Crystal record: KSr2PCl2 (P-6m2)

KSr2PCl2 was modelled from CsBa2PCl2 (P-6m2; itself a randomly generated crystal) by replacing Cs by K, then replacing Ba by Sr.

Structure relaxed by PBE in the program VASP. Also run on that structure: G0W0@PBE (ABINIT) and SCAN (GPAW). Relaxed separately: the machine-learned potential PET-OMat-S.

Computing times, on virtual CPUs of a shared server
Method | k-points | One run
PBE (VASP) | 6×6×2 | not given
SCAN (GPAW) | 6×6×2 | 4.8 min on 2 CPUs
HSE06 (PySCF) | 4×4×1 | not given
G0W0@PBE (ABINIT) | 3×3×1 | not given
PET-OMat-S | n/a | under 1 s on 1 CPU
One run is the wall time to compute the 6-atom cell from scratch, at fixed geometry with those k-points, plus any analysis of its bands, orbitals and charges, which differs between methods.

The G0W0@PBE gap is rough, as its k-mesh is coarse. The formation energy's elemental references include orthorhombic P.

{"space_group": "P-6m2 (No. 187)", "abc_angstrom": [4.322, 4.322, 11.652], "angles": [90, 90, 120], "sites": [["P", "1e", 0.6667, 0.3333, 0], ["Cl", "2h", 0.3333, 0.6667, 0.3279], ["K", "1b", 0, 0, 0.5], ["Sr", "2g", 0, 0, 0.1452]]}

K has 6 Cl at 3.20 Å.

At 0 K, PBE finds no imaginary vibration at the zone centre.

Property | Method and value
Band gap (eV) | PBE gives 0.85, G0W0@PBE gives 1.59, SCAN gives 1.05
Formation energy (eV/atom) | PBE gives −1.687, PET-OMat-S gives −1.770
Volume per atom (Å³) | PBE gives 31.42, PET-OMat-S gives 31.47
Bulk modulus (GPa) | PBE gives 26, PET-OMat-S gives 26
Harmonic-mean electron mass (m_e) | PBE gives 0.323
Harmonic-mean hole mass (m_e) | PBE gives 0.96
Shear modulus (GPa) | PBE gives 13, PET-OMat-S gives 14
Debye temperature from elasticity (K) | PBE gives 230, PET-OMat-S gives 233
Highest TO phonon at Γ (cm⁻¹) | PBE gives 266, PET-OMat-S gives 280

In PBE the gap is direct; the valence edge is mainly P p and Sr d.